Relaxed structures: I41/amd Sn(100) on P212121 BaSiO3(001)

3 cells of Sn(100) on 2 of BaSiO3(001), with [010] along [010]; the film is strained by −4.4% and −4.5% in the plane and +2.9% along its normal. The learned potential PET-MAD placed the film on the substrate, for up to three pairs of terminations. DFT then relaxed up to 6 Å on each side of the interface, with the rest of the substrate held and the rest of the film rigid, and the same atoms of each slab alone.

The interface (Ba12O36Si12Sn24), relaxed in r2SCAN+rVV10:
84
Lattice="0 5.5765 0 -9.1388 0 0 0 0 43.2" pbc="T T F"
O -5.666 2.272 7.238
O -1.097 2.272 7.238
Ba -7.881 3.793 7.529
Ba -3.311 3.793 7.529
O -5.672 5.154 8.025
O -1.102 5.154 8.025
Si -5.368 1.128 8.295
Si -0.798 1.128 8.295
O -8.299 1.173 8.676
O -3.729 1.173 8.676
O -6.013 1.515 9.805
O -1.443 1.515 9.805
Si -7.636 1.656 10.123
Si -3.067 1.656 10.123
O -7.934 3.227 10.313
O -3.364 3.227 10.313
Ba -5.594 4.535 10.979
Ba -1.025 4.535 10.979
O -7.98 0.664 11.328
O -3.41 0.664 11.328
O -5.727 3.43 13.362
O -1.158 3.43 13.362
Ba -8.085 1.756 13.685
Ba -3.515 1.756 13.685
O -5.74 0.448 14.273
O -1.171 0.448 14.273
Si -6.04 4.471 14.536
Si -1.471 4.471 14.536
O -7.663 4.358 14.905
O -3.093 4.358 14.905
O -5.378 4.007 15.994
O -0.809 4.007 15.994
Si -8.325 3.893 16.363
Si -3.756 3.893 16.363
O -8.025 2.341 16.626
O -3.456 2.341 16.626
Ba -5.8 1.032 17.214
Ba -1.231 1.032 17.214
O -8.012 4.935 17.537
O -3.443 4.935 17.537
O -5.669 2.071 19.596
O -1.07 2.09 19.61
Ba -7.88 3.779 19.899
Ba -3.297 3.778 19.898
O -1.078 5.067 20.502
O -5.637 5.068 20.572
Si -0.764 1.036 20.774
Si -5.338 1.053 20.784
O -8.28 1.12 21.145
O -3.711 1.179 21.119
O -5.998 1.546 22.235
O -1.426 1.476 22.241
Si -7.627 1.674 22.574
Si -3.048 1.661 22.573
O -7.942 3.237 22.72
O -3.305 3.23 22.75
Ba -5.57 4.4 23.404
Ba -1 4.518 23.491
O -3.413 0.621 23.738
O -7.955 0.664 23.779
Sn -7.132 1.084 25.915
Sn -4.135 1.134 25.92
Sn -7.306 3.873 26.861
Sn -4.148 3.928 26.906
Sn -1.222 3.833 26.969
Sn -0.801 1.056 27.345
Sn -5.552 1.137 28.928
Sn -2.671 1.116 29.788
Sn -7.328 3.906 29.792
Sn -4.358 3.925 29.84
Sn -1.302 3.9 29.844
Sn -8.483 1.112 29.857
Sn -8.887 1.107 32.809
Sn -5.841 1.107 32.809
Sn -2.795 1.107 32.809
Sn -7.146 3.894 32.812
Sn -4.1 3.894 32.812
Sn -1.054 3.894 32.812
Sn -8.605 1.111 35.802
Sn -5.559 1.111 35.802
Sn -2.512 1.111 35.802
Sn -7.424 3.9 35.809
Sn -4.378 3.9 35.809
Sn -1.332 3.9 35.809

The strained slab of I41/amd Sn(100) alone (Sn24), relaxed in r2SCAN+rVV10:
24
Lattice="0 5.5765 0 -9.1388 0 0 0 0 22.4" pbc="T T F"
Sn -8.992 1.127 6.735
Sn -2.9 1.127 6.743
Sn -5.946 1.127 6.763
Sn -7.1 3.916 6.76
Sn -4.053 3.916 6.76
Sn -1.007 3.916 6.775
Sn -8.837 1.128 9.666
Sn -5.79 1.128 9.686
Sn -2.744 1.128 9.671
Sn -7.26 3.916 9.683
Sn -4.213 3.916 9.683
Sn -1.168 3.916 9.694
Sn -8.918 1.127 12.704
Sn -5.871 1.127 12.704
Sn -2.825 1.127 12.704
Sn -7.177 3.914 12.707
Sn -4.131 3.914 12.707
Sn -1.084 3.914 12.707
Sn -8.636 1.131 15.697
Sn -5.589 1.131 15.697
Sn -2.543 1.131 15.697
Sn -7.455 3.92 15.704
Sn -4.408 3.92 15.704
Sn -1.362 3.92 15.704
